Relaxed point defects in Ag2MgSnS4 (I-42m)

Each is one defect in a periodic cell, named by the atoms that it adds and removes. Nearby atoms may have rearranged, and its site needn't be the most stable one. Unless it was free, the lattice is the bulk crystal's, which may come from another functional.

One S vacancy (Ag12Mg6S23Sn6, charge +2), relaxed in r2SCAN+rVV10:
47
Lattice="2.813 -8.4391 -5.9504 2.813 8.4391 -5.9504 8.4391 -2.813 5.9504" pbc="T T T"
Ag 5.587 -2.751 -8.857
S 6.966 -4.212 -7.36
S 9.671 -1.408 -7.359
S 4.122 -1.413 -7.32
S 4.321 4.085 -7.323
Sn 11.183 -0.072 -6.053
Sn 5.591 -5.661 -6.021
Sn 5.602 5.618 -5.98
Mg 8.393 -2.91 -5.902
Mg 2.838 2.794 -5.854
Sn 5.044 -0.635 -5.267
S 4.296 -4.104 -4.656
S 12.616 -1.414 -4.634
S 9.889 1.35 -4.579
S 4.166 6.977 -4.593
S 7.05 -6.883 -4.538
S 9.945 -4.208 -4.536
S 7.202 -1.248 -4.506
S 6.94 4.212 -4.54
S 4.406 1.494 -4.439
Ag 2.459 -5.166 -3.464
Ag 6.004 -8.758 -3.411
Ag 2.885 -0.064 -3.146
Ag 8.495 -5.507 -2.96
Ag 11.267 -2.754 -2.97
Ag 5.629 -2.588 -3.027
Ag 11.35 2.676 -2.927
Ag 8.322 5.612 -2.911
Ag 8.568 0.122 -2.849
Ag 5.735 2.891 -2.783
S 9.735 -7.191 -1.567
S 7.054 -4.082 -1.477
S 1.458 1.356 -1.495
S 9.832 4.15 -1.492
S 4.18 -1.381 -1.372
S 9.907 -1.39 -1.363
S 7.079 1.402 -1.327
Mg 11.065 -5.769 -0.146
Sn 8.466 -2.744 -0.015
Sn 8.496 2.812 0.02
Mg 5.627 0.022 0.076
Mg 5.975 -5.255 0.304
S 9.783 -4.267 1.349
S 7.003 -1.498 1.434
S 9.874 1.451 1.454
Ag 8.496 -0.082 2.874
Mg 8.427 -2.832 5.847

One S vacancy (Ag12Mg6S23Sn6, charge -2), loosely relaxed in r2SCAN+rVV10:
47
Lattice="2.813 -8.4391 -5.9504 2.813 8.4391 -5.9504 8.4391 -2.813 5.9504" pbc="T T T"
S 6.969 -0.879 -10.134
Ag 5.678 -2.689 -8.978
Ag 5.923 2.191 -8.621
Ag 7.957 0.454 -8.27
S 4.312 3.822 -7.641
S 9.77 -1.232 -7.477
S 7.001 -4.278 -7.376
S 4.261 -1.384 -7.277
Sn 5.876 0.255 -6.289
Mg 8.435 -2.777 -6.03
Mg 2.819 -8.374 -5.922
Sn 5.637 -5.667 -5.925
Mg 2.881 -2.791 -5.838
Sn 5.327 5.607 -5.838
S 6.967 -1.374 -4.696
S 4.266 1.294 -4.679
S 9.941 -4.171 -4.635
S 12.588 -1.336 -4.61
S 9.773 1.417 -4.635
S 7.076 4.125 -4.573
S 6.931 -7.059 -4.422
S 4.172 -4.424 -4.449
Ag 8.529 -5.624 -3.102
Ag 5.49 -2.691 -3.117
Ag 8.302 -0.017 -3.054
Ag 5.575 2.733 -3.071
Ag 3.014 -0.12 -2.984
Ag 8.339 5.61 -2.961
Ag 11.351 -2.818 -2.938
Ag 11.325 2.618 -2.923
S 7.059 -4.176 -1.532
S 9.744 -1.449 -1.46
S 1.489 1.396 -1.46
S 9.879 -6.973 -1.403
S 7.018 1.411 -1.356
S 9.903 4.196 -1.449
S 4.247 -1.492 -1.309
Mg 5.676 -5.524 -0.072
Mg 11.298 -0.085 -0.114
Sn 8.495 2.806 -0.05
Sn 8.423 -8.382 -0.049
Sn 8.409 -2.836 -0.015
Mg 5.573 -0.025 0.068
S 9.932 1.437 1.335
S 9.777 -4.202 1.446
S 7.079 -1.431 1.45
Ag 8.511 0.057 2.972

One S vacancy (Ag12Mg6S23Sn6, charge +1, atomic moments summing to 0.7 μB), relaxed in r2SCAN+rVV10:
47
Lattice="2.813 -8.4391 -5.9504 2.813 8.4391 -5.9504 8.4391 -2.813 5.9504" pbc="T T T"
Ag 5.574 -2.772 -8.851
S 6.972 -4.227 -7.364
S 4.119 -1.396 -7.39
S 9.698 -1.399 -7.374
S 4.329 4.114 -7.336
Sn 5.597 -5.656 -6.009
Sn 11.185 -0.057 -6.047
Mg 8.357 -2.864 -5.917
Mg 2.848 2.806 -5.869
Sn 4.85 -0.774 -5.111
S 7.075 -6.899 -4.555
S 9.917 -4.189 -4.584
S 4.315 -4.118 -4.642
S 12.602 -1.408 -4.626
S 7.192 -1.252 -4.559
S 4.177 6.947 -4.59
S 9.907 1.34 -4.54
S 4.357 1.544 -4.487
S 6.944 4.223 -4.52
Ag 2.467 -5.167 -3.464
Ag 6.015 -8.769 -3.432
Ag 2.812 0.062 -3.074
Ag 8.53 -5.509 -2.98
Ag 11.239 -2.756 -2.987
Ag 5.759 -2.669 -2.97
Ag 8.507 0.056 -2.883
Ag 11.361 2.711 -2.931
Ag 8.35 5.632 -2.931
Ag 5.69 2.832 -2.81
S 9.75 -7.176 -1.55
S 9.832 4.16 -1.486
S 7.102 -4.145 -1.426
S 4.194 -1.391 -1.407
S 9.901 -1.374 -1.368
S 1.399 1.381 -1.436
S 7.083 1.4 -1.351
Mg 11.127 -5.731 -0.185
Mg 11.226 5.588 -0.058
Sn 2.823 -2.815 -0.042
Sn 8.503 -2.75 -0.01
Mg 5.633 0.007 0.033
Sn 8.473 2.814 0.006
Mg 6.004 -5.244 0.383
S 9.816 -4.254 1.358
S 7.025 -1.482 1.412
S 9.864 1.458 1.422
Ag 8.5 -0.056 2.877

One S vacancy (Ag12Mg6S23Sn6, charge -1, atomic moments summing to 0.6 μB), relaxed in r2SCAN+rVV10:
47
Lattice="2.813 -8.4391 -5.9504 2.813 8.4391 -5.9504 8.4391 -2.813 5.9504" pbc="T T T"
Ag 5.635 -2.802 -8.91
Ag 7.887 0.297 -8.532
Ag 5.92 2.261 -8.546
S 9.688 -1.246 -7.47
S 4.402 4.087 -7.478
S 6.99 -4.317 -7.329
S 4.234 -1.422 -7.341
Sn 5.854 0.222 -6.409
Mg 8.412 -2.788 -6.007
Mg 2.869 2.81 -6.019
Sn 5.585 -5.677 -5.894
Mg 2.868 -2.805 -5.866
Mg 2.817 8.424 -5.937
S 4.307 1.323 -4.759
S 6.962 -1.312 -4.743
S 9.861 -4.213 -4.59
S 12.723 -1.377 -4.511
S 9.821 1.407 -4.546
S 7.007 4.171 -4.523
S 4.245 7.066 -4.498
S 6.84 -7.116 -4.385
S 4.142 -4.402 -4.414
Ag 5.553 -2.688 -3.191
Ag 8.442 -5.679 -3.056
Ag 2.972 0.002 -3.061
Ag 11.311 -2.83 -2.98
Ag 8.281 -0.024 -3.042
Ag 5.508 2.674 -3.029
Ag 11.311 2.73 -2.916
Ag 8.335 5.688 -2.925
S 7.081 -4.086 -1.513
S 9.816 -1.372 -1.481
S 9.862 -6.984 -1.395
S 4.268 -1.414 -1.39
S 1.466 1.363 -1.436
S 6.982 1.401 -1.356
S 9.818 4.203 -1.443
Sn 8.447 -8.45 -0.016
Sn 2.809 -2.813 -0.003
Sn 8.483 -2.755 -0.029
Sn 8.434 2.802 -0.021
Mg 5.885 -5.353 0.133
Mg 5.578 0.006 0.116
S 9.863 1.414 1.35
S 9.807 -4.176 1.421
S 7.072 -1.435 1.445
Ag 8.478 0.03 3.012

One Ag vacancy (Ag11Mg6S24Sn6, charge -1), relaxed in r2SCAN+rVV10:
47
Lattice="2.813 -8.4391 -5.9504 2.813 8.4391 -5.9504 8.4391 -2.813 5.9504" pbc="T T T"
Ag 5.635 -2.77 -8.928
Ag 8.366 0.109 -8.845
S 9.849 -1.359 -7.354
S 6.859 1.502 -7.423
S 4.37 4.125 -7.419
S 7.009 -4.245 -7.349
S 4.209 -1.396 -7.329
Sn 5.648 0.028 -5.986
Mg 2.867 2.831 -5.991
Mg 8.381 2.785 -5.998
Sn 5.587 5.589 -5.973
Sn 5.581 -5.609 -5.93
Mg 2.843 -2.873 -5.899
Mg 8.437 -2.81 -5.949
Mg 14.038 -2.757 -5.9
Sn 11.284 -0.016 -5.918
S 7.005 -7.025 -4.564
S 9.862 1.416 -4.569
S 4.117 -4.405 -4.48
S 9.893 -4.222 -4.539
S 6.991 -1.398 -4.543
S 12.751 -1.236 -4.481
S 4.226 1.362 -4.541
S 7.028 4.257 -4.539
S 4.264 7.044 -4.547
Ag 5.521 -2.897 -3.077
Ag 8.417 -5.618 -2.997
Ag 11.358 -2.734 -3.047
Ag 2.827 -0.061 -2.979
Ag 8.464 -0.009 -2.999
Ag 5.624 2.812 -2.997
Ag 11.312 2.718 -2.888
S 9.81 -7.032 -1.411
S 7.019 -4.188 -1.424
S 4.219 -1.462 -1.393
S 9.847 -1.443 -1.409
S 1.441 1.397 -1.422
S 7.058 1.418 -1.409
S 9.85 4.208 -1.395
Sn 8.446 -2.838 -0.015
Mg 5.624 -0.014 -0.001
Sn 8.45 2.812 -0.003
S 9.801 -4.242 1.408
S 7.08 -1.423 1.399
S 9.851 1.421 1.392
Ag 5.634 -2.789 2.991
Ag 8.45 0.014 2.999

One Mg vacancy (Ag12Mg5S24Sn6, charge -1, atomic moments summing to 0.8 μB), relaxed in r2SCAN+rVV10:
47
Lattice="2.813 -8.4391 -5.9504 2.813 8.4391 -5.9504 8.4391 -2.813 5.9504" pbc="T T T"
Ag 5.704 -2.805 -9.009
Ag 8.383 -0.111 -8.965
Ag 5.506 2.787 -8.996
S 7.001 -4.235 -7.358
S 4.23 -1.403 -7.395
S 9.884 -1.385 -7.388
S 6.999 1.397 -7.414
S 4.246 4.257 -7.388
Sn 5.583 -5.673 -5.988
Mg 8.446 -2.81 -5.971
Sn 5.615 -0.002 -5.994
Mg 2.823 -2.821 -5.946
Sn 11.327 -0.054 -5.92
Sn 5.58 5.687 -5.902
S 9.867 -4.226 -4.553
S 12.72 -1.471 -4.646
S 7.025 -1.358 -4.568
S 4.23 1.384 -4.566
S 9.893 1.411 -4.589
S 7.034 4.238 -4.583
S 4.165 7.074 -4.632
S 6.995 -7.007 -4.521
S 4.257 -4.235 -4.537
Ag 8.468 -5.649 -2.984
Ag 5.611 -2.778 -2.965
Ag 11.299 -2.719 -3.035
Ag 8.472 0.05 -2.986
Ag 5.635 2.826 -2.984
Ag 2.727 0.126 -2.9
Ag 11.129 2.862 -2.882
Ag 8.481 5.487 -2.893
S 9.864 -7.074 -1.428
S 7.069 -4.185 -1.426
S 4.184 -1.394 -1.407
S 9.825 -1.433 -1.405
S 7.024 1.401 -1.394
S 9.901 4.275 -1.279
S 1.327 1.3 -1.224
Mg 5.627 -5.632 -0.045
Sn 8.44 -2.813 0.029
Mg 5.614 -0.005 0.048
Mg 11.242 0.029 -0.01
Sn 8.452 2.849 -0.049
S 9.828 -4.211 1.435
S 9.782 1.418 1.4
S 7.059 -1.44 1.459
Ag 8.615 -0.101 3.073

One Sn vacancy (Ag12Mg6S24Sn5, charge -4), relaxed in r2SCAN+rVV10:
47
Lattice="2.813 -8.4391 -5.9504 2.813 8.4391 -5.9504 8.4391 -2.813 5.9504" pbc="T T T"
Mg 5.619 0.006 -11.732
Ag 5.515 -2.732 -8.811
Ag 5.77 2.71 -8.828
S 7.041 -4.261 -7.367
S 9.864 -1.396 -7.373
S 4.243 -1.344 -7.296
S 4.23 4.237 -7.348
S 6.989 1.343 -7.247
Sn 5.619 -5.588 -5.96
Mg 2.894 -2.719 -6.028
Mg 8.353 2.717 -5.988
Mg 8.327 -2.721 -5.888
Sn 11.217 -0.003 -5.939
Mg 2.911 2.717 -5.857
Sn 5.642 5.602 -5.941
S 6.908 -1.356 -4.684
S 4.291 1.295 -4.669
S 7.041 -7.053 -4.636
S 4.201 -4.255 -4.558
S 9.843 -4.215 -4.593
S 12.581 -1.354 -4.473
S 9.874 1.4 -4.508
S 7.045 4.251 -4.506
S 4.283 6.979 -4.481
Ag 5.801 -2.775 -3.065
Ag 8.33 -0.197 -3.128
Ag 5.453 2.705 -3.098
Ag 8.408 -5.608 -3.01
Ag 2.921 0.178 -3.022
Ag 5.534 -8.28 -2.907
Ag 11.267 -2.918 -2.866
S 4.185 -1.476 -1.467
S 7.098 1.454 -1.505
S 9.804 -7.043 -1.389
S 9.804 -1.355 -1.393
S 7.043 -4.225 -1.343
S 1.383 1.382 -1.333
S 9.852 4.246 -1.334
Mg 5.644 0.002 -0.158
Sn 8.487 -2.816 -0.022
Sn 8.418 2.797 0.003
S 7.066 -1.374 1.348
S 9.832 -4.189 1.432
S 9.855 1.434 1.374
Ag 8.447 -5.599 3.005
Ag 5.672 -2.767 2.964
Ag 8.48 0.034 2.994

One Sn vacancy (Ag12Mg6S24Sn5, charge -3, atomic moments summing to 0.7 μB), relaxed in r2SCAN+rVV10:
47
Lattice="2.813 -8.4391 -5.9504 2.813 8.4391 -5.9504 8.4391 -2.813 5.9504" pbc="T T T"
Mg 5.628 0.018 -11.782
Ag 5.383 -2.67 -8.883
S 6.975 -4.187 -7.429
S 9.826 -1.277 -7.418
S 4.35 4.183 -7.404
S 4.284 -1.314 -7.211
S 6.865 1.216 -7.033
Sn 5.619 -5.559 -5.985
Mg 2.866 -2.711 -6.007
Mg 8.308 -2.645 -5.971
Mg 2.943 2.706 -5.968
Sn 11.242 0.003 -5.924
Mg 8.331 2.697 -5.948
Sn 5.634 5.604 -5.922
S 9.814 -4.191 -4.674
S 7.026 -7.01 -4.627
S 6.889 -1.376 -4.621
S 4.268 1.348 -4.605
S 4.204 -4.246 -4.549
S 12.605 -1.37 -4.468
S 9.869 1.372 -4.488
S 7.034 4.255 -4.487
S 4.276 7.01 -4.482
Ag 8.351 -0.258 -3.067
Ag 8.457 -5.592 -3.016
Ag 5.767 -2.795 -2.997
Ag 2.92 0.132 -2.999
Ag 5.447 2.713 -3.004
Ag 5.415 -8.058 -2.906
Ag 3.231 -5.882 -2.904
Ag 11.303 -3.095 -2.922
Ag 11.292 2.76 -2.919
S 7.105 1.44 -1.512
S 9.82 -7.032 -1.387
S 4.188 -1.463 -1.431
S 9.846 -1.465 -1.441
S 1.395 1.42 -1.374
S 9.864 4.255 -1.396
S 7.032 -4.263 -1.341
Mg 5.646 0.013 -0.12
Sn 8.469 -2.836 -0.013
Sn 8.436 2.823 -0.046
S 9.876 1.423 1.298
S 7.074 -1.378 1.352
S 9.816 -4.193 1.451
Ag 5.621 -2.728 2.991
Ag 8.479 0.079 2.957

One interstitial S atom (Ag12Mg6S25Sn6, charge -2), relaxed in r2SCAN+rVV10:
49
Lattice="2.813 -8.4391 -5.9504 2.813 8.4391 -5.9504 8.4391 -2.813 5.9504" pbc="T T T"
Ag 7.634 -0.158 -9.365
Ag 5.775 -2.694 -8.9
S 7.196 1.237 -7.46
S 7.219 -4.078 -7.378
S 4.32 4.339 -7.392
S 4.321 -1.3 -7.339
S 10.019 -1.179 -7.036
Sn 5.714 -5.438 -6.032
Mg 2.909 -2.73 -5.967
Mg 2.93 2.931 -5.961
Sn 5.707 0.102 -5.921
Mg 8.599 -2.672 -5.835
Sn 11.337 0.129 -5.646
S 6.819 3.601 -5.05
S 3.642 6.898 -5.088
S 4.315 -4.115 -4.573
S 6.777 -6.933 -4.526
S 7.072 -1.279 -4.475
S 4.25 1.421 -4.521
S 9.906 -4.254 -4.431
S 12.873 -1.244 -4.402
S 9.96 1.63 -4.351
Ag 8.159 4.699 -3.327
Ag 8.486 -5.892 -3.066
Ag 11.367 -2.739 -3.039
Ag 5.721 -2.806 -2.927
Ag 2.789 0.052 -2.934
Ag 8.392 0.242 -2.904
Ag 3.076 -5.477 -2.791
Ag 5.859 2.759 -2.832
S 7.287 -4.169 -1.512
S 4.254 -1.379 -1.493
S 9.955 -1.289 -1.47
S 1.468 1.664 -1.524
S 9.564 4.334 -1.438
S 9.882 -7.014 -1.281
S 6.944 1.281 -1.079
Mg 11.103 -10.95 -0.258
Mg 5.907 -5.725 -0.209
Sn 8.64 -2.759 -0.06
Sn 2.925 -2.699 0.106
Sn 8.445 2.787 0.072
Mg 5.385 -0.29 0.414
S 9.927 -4.198 1.394
S 7.134 -1.735 1.457
S 9.845 1.404 1.479
S 3.972 -1.682 2.066
Ag 8.179 0.032 2.848
Ag 8.522 -5.339 3.214

One interstitial S atom (Ag12Mg6S25Sn6, charge -1, atomic moments summing to 0.8 μB), relaxed in r2SCAN+rVV10:
49
Lattice="2.813 -8.4391 -5.9504 2.813 8.4391 -5.9504 8.4391 -2.813 5.9504" pbc="T T T"
Ag 7.921 0.022 -9.353
Ag 5.643 -2.81 -8.904
S 7.137 -4.108 -7.368
S 4.274 -1.342 -7.356
S 7.131 1.281 -7.421
S 4.308 4.303 -7.335
S 9.994 -1.27 -7.074
Sn 5.661 -5.47 -6.011
Mg 2.864 -2.76 -5.963
Mg 2.872 2.871 -5.98
Sn 5.67 0.036 -5.943
Mg 8.544 -2.724 -5.845
Sn 11.31 0.069 -5.692
S 3.771 6.953 -4.871
S 6.925 3.76 -4.817
S 4.274 -4.141 -4.563
S 4.271 1.432 -4.57
S 6.904 -6.851 -4.525
S 9.905 -4.254 -4.462
S 7.061 -1.303 -4.497
S 12.839 -1.28 -4.418
S 9.951 1.557 -4.374
Ag 8.393 5.119 -3.313
Ag 8.504 -5.731 -2.962
Ag 5.7 -2.789 -2.978
Ag 11.346 -2.752 -3.036
Ag 2.834 0.078 -3.004
Ag 8.408 0.172 -2.928
Ag 3.01 -5.484 -2.825
Ag 5.727 2.756 -2.829
S 7.165 -4.163 -1.453
S 4.216 -1.405 -1.536
S 9.905 -1.354 -1.477
S 1.478 1.544 -1.463
S 9.659 4.229 -1.44
S 9.845 -7.039 -1.288
S 6.943 1.288 -1.186
Mg 11.101 -11.058 -0.198
Mg 5.829 -5.739 -0.137
Sn 8.589 -2.795 -0.052
Sn 8.401 2.764 0.039
Sn 2.914 -2.72 0.077
Mg 5.428 -0.212 0.266
S 9.908 -4.192 1.399
S 7.19 -1.582 1.448
S 9.82 1.385 1.422
S 4.049 -1.562 1.93
Ag 8.32 0.04 2.976
Ag 8.566 -5.444 3.142

One interstitial Ag atom (Ag13Mg6S24Sn6, charge +1), relaxed in r2SCAN+rVV10:
49
Lattice="2.813 -8.4391 -5.9504 2.813 8.4391 -5.9504 8.4391 -2.813 5.9504" pbc="T T T"
Mg 5.616 -0.003 -11.843
Ag 5.682 -2.778 -8.716
S 4.247 4.26 -7.458
S 7.095 -4.308 -7.375
S 4.158 -1.355 -7.358
S 9.757 -1.281 -7.361
S 6.993 1.389 -7.399
Mg 8.407 -2.778 -5.973
Sn 5.608 0.014 -5.993
Sn 5.738 -5.654 -5.917
Mg 2.816 -2.777 -5.887
Sn 11.12 0.061 -5.906
S 7.081 -7.105 -4.556
S 4.302 -4.248 -4.589
S 9.952 -4.126 -4.62
S 6.915 -1.432 -4.578
S 12.63 -1.291 -4.589
S 4.275 1.49 -4.627
S 7.031 4.318 -4.632
S 9.741 1.424 -4.498
S 4.177 6.947 -4.532
Ag 2.841 0.026 -3.26
Ag 8.486 -5.546 -3.249
Ag 5.521 -8.412 -3.086
Ag 5.738 2.845 -3.078
Ag 2.866 -5.586 -3.021
Ag 11.301 -2.708 -3.001
Ag 8.348 -0.093 -3.037
Ag 11.183 2.801 -2.986
Ag 5.579 -2.812 -2.89
Ag 8.262 5.662 -2.864
Ag 11.247 -8.433 -1.644
S 7.046 -4.323 -1.552
S 4.083 -1.374 -1.526
S 7.083 1.46 -1.456
S 9.858 4.325 -1.488
S 9.779 -1.424 -1.438
S 9.606 -6.823 -1.333
S 1.643 1.216 -1.343
Mg 5.587 -0.011 -0.171
Mg 5.583 -5.617 -0.052
Sn 8.399 -2.927 -0.146
Sn 2.77 -2.781 -0.065
Mg 11.272 0.032 -0.115
Sn 8.464 2.927 -0.123
S 6.809 -1.661 1.209
S 10.01 1.658 1.292
S 9.738 -4.204 1.389
Ag 8.398 -0.001 1.562

One interstitial Mg atom (Ag12Mg7S24Sn6, charge +2), relaxed in r2SCAN+rVV10:
49
Lattice="2.813 -8.4391 -5.9504 2.813 8.4391 -5.9504 8.4391 -2.813 5.9504" pbc="T T T"
Ag 5.76 -2.818 -8.9
Ag 5.56 2.793 -8.867
S 9.876 -1.446 -7.386
S 7.012 1.335 -7.413
S 7.031 -4.27 -7.318
S 4.144 -1.479 -7.319
S 4.177 4.231 -7.344
Sn 11.209 -0.059 -5.959
Sn 5.653 0.012 -5.958
Mg 8.409 2.802 -5.991
Sn 5.611 5.603 -5.966
Sn 5.621 -5.643 -5.912
Mg 8.425 -2.81 -5.944
Mg 2.812 2.791 -5.94
Mg 2.808 -2.826 -5.667
S 7.036 -7.06 -4.571
S 9.929 -4.335 -4.566
S 6.972 -1.428 -4.565
S 12.668 -1.38 -4.588
S 4.224 1.351 -4.577
S 9.892 1.402 -4.601
S 6.991 4.206 -4.573
S 4.232 7.008 -4.562
S 4.263 -4.311 -4.439
Ag 8.472 -0.035 -3.103
Ag 5.658 -8.485 -3.001
Mg 11.234 -5.647 -2.953
Ag 5.601 -2.79 -2.954
Ag 11.266 -2.671 -2.965
Ag 2.859 0.016 -2.959
Ag 5.55 2.842 -3.031
Ag 11.253 2.79 -2.997
Ag 8.256 -5.697 -2.91
S 7.024 1.384 -1.565
S 9.825 4.256 -1.521
S 7.027 -4.176 -1.403
S 4.174 -1.442 -1.41
S 9.797 -1.382 -1.41
S 1.459 1.4 -1.388
S 9.896 -6.989 -1.347
Sn 8.426 2.803 -0.273
Mg 5.618 -0.001 -0.076
Sn 8.437 -2.809 -0.007
S 7.047 -1.376 1.346
S 9.729 1.496 1.381
S 9.792 -4.131 1.476
Ag 5.608 -2.784 2.835
Ag 8.388 -0.186 3.049
Mg 8.447 -2.843 5.922

One interstitial Sn atom (Ag12Mg6S24Sn7, charge +2), loosely relaxed in r2SCAN+rVV10:
49
Lattice="2.813 -8.4391 -5.9504 2.813 8.4391 -5.9504 8.4391 -2.813 5.9504" pbc="T T T"
Ag 8.363 -0.062 -9.053
Ag 5.549 -2.905 -8.874
Ag 5.65 2.789 -8.867
S 4.187 4.23 -7.46
S 7.094 -4.257 -7.418
S 9.853 -1.313 -7.388
S 7.072 1.344 -7.42
S 4.213 -1.416 -7.341
Sn 5.827 -5.665 -5.956
Mg 8.466 -2.795 -6.002
Sn 5.689 -0.028 -6.016
Mg 2.853 8.402 -5.945
Sn 11.047 0.036 -5.799
Mg 2.91 -2.645 -5.694
S 4.384 1.488 -4.664
S 7.08 4.361 -4.653
S 7.101 -7.188 -4.606
S 4.274 -4.388 -4.609
S 10.001 -4.17 -4.63
S 6.95 -1.502 -4.587
S 12.692 -1.296 -4.633
S 4.163 6.906 -4.55
S 9.632 1.373 -4.426
Ag 2.892 0.14 -3.291
Ag 8.486 -5.591 -3.233
Ag 11.191 2.745 -3.073
Ag 5.76 2.926 -3.102
Ag 5.535 -2.875 -2.975
Ag 11.437 -2.773 -3.047
Ag 8.232 -0.16 -2.934
S 7.045 -4.325 -1.583
S 4.004 -1.44 -1.624
S 9.898 4.343 -1.575
S 9.849 -1.489 -1.547
S 7.046 1.486 -1.464
S 1.625 1.3 -1.41
Ag 11.284 -8.263 -1.18
S 9.549 -6.675 -1.016
Mg 5.522 -0.089 -0.336
Sn 8.498 -2.957 -0.229
Sn 8.505 2.959 -0.234
Mg 5.595 -5.622 -0.052
Sn 2.746 -2.829 -0.088
Mg 11.288 -0.093 -0.148
S 6.97 -1.548 1.06
S 9.876 1.468 1.209
S 9.729 -4.117 1.47
Sn 7.61 0.67 2.19
Ag 5.616 -2.634 2.922

One interstitial Sn atom (Ag12Mg6S24Sn7, charge +1, atomic moments summing to 0.7 μB), loosely relaxed in r2SCAN+rVV10:
49
Lattice="2.813 -8.4391 -5.9504 2.813 8.4391 -5.9504 8.4391 -2.813 5.9504" pbc="T T T"
Ag 5.496 -2.942 -8.948
Ag 5.641 2.836 -8.798
S 7.061 -4.203 -7.455
S 7.094 1.305 -7.482
S 4.128 4.274 -7.456
S 9.89 -1.315 -7.358
S 4.207 -1.435 -7.346
Sn 5.694 -0.031 -6.056
Mg 8.444 -2.802 -6.049
Sn 5.962 -5.702 -5.782
Sn 11.077 0.048 -5.779
Mg 2.905 -2.558 -5.617
S 9.942 -4.203 -4.66
S 4.403 1.51 -4.715
S 7.07 4.366 -4.729
S 4.15 -4.339 -4.582
S 6.936 -1.507 -4.61
S 12.679 -1.302 -4.582
S 4.146 6.923 -4.559
S 7.425 -7.404 -4.509
S 9.622 1.396 -4.446
Ag 2.856 0.308 -3.266
Ag 5.641 -8.523 -3.167
Ag 8.599 -5.652 -3.137
Ag 11.415 -2.856 -3.083
Ag 5.704 3.031 -3.124
Ag 5.489 -2.882 -3.004
Ag 8.264 -0.191 -2.977
S 3.975 -1.407 -1.673
S 7.039 -4.33 -1.647
S 9.864 -1.51 -1.576
S 7.029 1.494 -1.587
S 9.827 4.343 -1.546
S 1.64 1.3 -1.324
Ag 11.43 -8.14 -0.961
S 9.563 -6.621 -0.92
Mg 5.597 -0.129 -0.428
Sn 8.503 -2.986 -0.261
Mg 11.253 -0.079 -0.152
Sn 8.44 2.903 -0.243
Mg 5.593 -5.629 -0.114
Sn 2.728 -2.783 -0.121
Mg 0.012 -0.015 -0.01
S 6.949 -1.609 0.973
S 9.779 1.422 1.194
S 9.728 -4.036 1.512
Sn 7.59 0.453 2.396
Ag 8.33 -5.621 2.864
Ag 5.593 -2.627 2.87

S in place of one Ag atom (Ag11Mg6S25Sn6, charge +1), relaxed in r2SCAN+rVV10:
48
Lattice="2.813 -8.4391 -5.9504 2.813 8.4391 -5.9504 8.4391 -2.813 5.9504" pbc="T T T"
Ag 5.651 -2.782 -8.9
S 5.885 2.991 -8.108
S 4.145 -1.34 -7.481
S 7.03 -4.26 -7.424
S 9.746 -1.32 -7.44
S 6.943 1.486 -7.06
S 4.385 4.097 -7.138
Sn 5.564 -5.612 -6.055
Mg 8.429 -2.835 -6.013
Sn 5.438 -0.18 -5.851
S 4.169 -4.214 -4.723
S 12.725 -1.27 -4.68
S 6.92 -7.004 -4.607
S 9.912 -4.208 -4.618
S 7.011 -1.422 -4.556
S 4.214 1.33 -4.461
S 9.901 1.327 -4.543
S 4.191 7.104 -4.537
S 7.035 4.292 -4.397
Ag 11.321 -2.65 -3.182
Ag 8.369 -5.551 -3.147
Ag 5.561 -2.938 -3.059
Ag 2.759 -0.139 -2.967
Ag 8.472 -0.056 -2.988
Ag 11.382 2.645 -2.96
Ag 5.663 2.742 -2.955
Ag 5.492 -8.24 -2.906
S 9.72 -7.027 -1.58
S 1.409 1.416 -1.53
S 9.932 4.086 -1.479
S 7.016 -4.228 -1.432
S 4.242 -1.465 -1.41
S 9.833 -1.511 -1.437
S 7.083 1.365 -1.416
Mg 11.17 -5.672 -0.168
Sn 8.442 -8.45 -0.106
Sn 8.415 -2.859 -0.021
Mg 5.623 0.016 0.015
Sn 8.458 2.796 -0.049
Mg 11.127 -0.183 0.105
Mg 5.739 -5.495 0.192
Sn 2.931 -2.672 0.182
S 9.817 -4.282 1.35
S 7.059 -1.442 1.386
S 9.887 1.465 1.374
Ag 8.443 0.049 2.905
Ag 5.727 -2.746 3.105
Mg 8.41 -2.77 5.848

S in place of one Mg atom (Ag12Mg5S25Sn6, charge +2), relaxed in r2SCAN+rVV10:
48
Lattice="2.813 -8.4391 -5.9504 2.813 8.4391 -5.9504 8.4391 -2.813 5.9504" pbc="T T T"
Ag 5.875 -2.822 -9.013
Ag 5.51 2.723 -8.984
S 4.326 -1.501 -7.378
S 9.807 -1.404 -7.359
S 6.981 1.399 -7.393
S 4.201 4.241 -7.384
S 7.055 -4.238 -7.323
Sn 5.631 -5.688 -6.02
Sn 5.617 -0.016 -5.974
Mg 8.399 -2.8 -5.884
S 13.482 -2.761 -5.878
Sn 5.671 5.547 -5.937
S 7.016 -7.068 -4.568
S 4.156 -4.384 -4.6
S 12.349 -1.558 -4.615
S 4.265 1.433 -4.585
S 6.96 -1.386 -4.504
S 9.903 1.488 -4.482
S 7.09 4.18 -4.523
S 4.426 7 -4.529
S 9.796 -4.235 -4.43
Ag 5.499 -2.898 -3.058
Ag 3.01 -0.107 -3.082
Ag 5.634 -8.399 -2.961
Ag 8.285 -5.636 -2.976
Ag 8.386 0.042 -3.03
Ag 5.621 2.841 -2.965
Ag 11.187 -2.951 -2.753
S 1.64 1.295 -1.567
S 9.798 -7.048 -1.477
S 7.012 -4.153 -1.434
S 4.238 -1.486 -1.422
S 9.802 -1.362 -1.434
S 7.077 1.472 -1.403
S 9.618 4.471 -1.246
Sn 8.298 -8.315 -0.095
Mg 11.252 -5.653 -0.02
Mg 5.633 -5.641 -0.031
Sn 8.446 -2.79 -0.022
Mg 5.657 -0.027 -0.028
Mg 11.214 0.035 0.015
Sn 8.344 2.764 0.173
S 9.828 -4.202 1.373
S 7.169 -1.324 1.411
S 9.839 1.461 1.503
Ag 5.575 -2.614 2.799
Ag 8.465 -5.439 3.114
Ag 8.582 -0.048 3.174
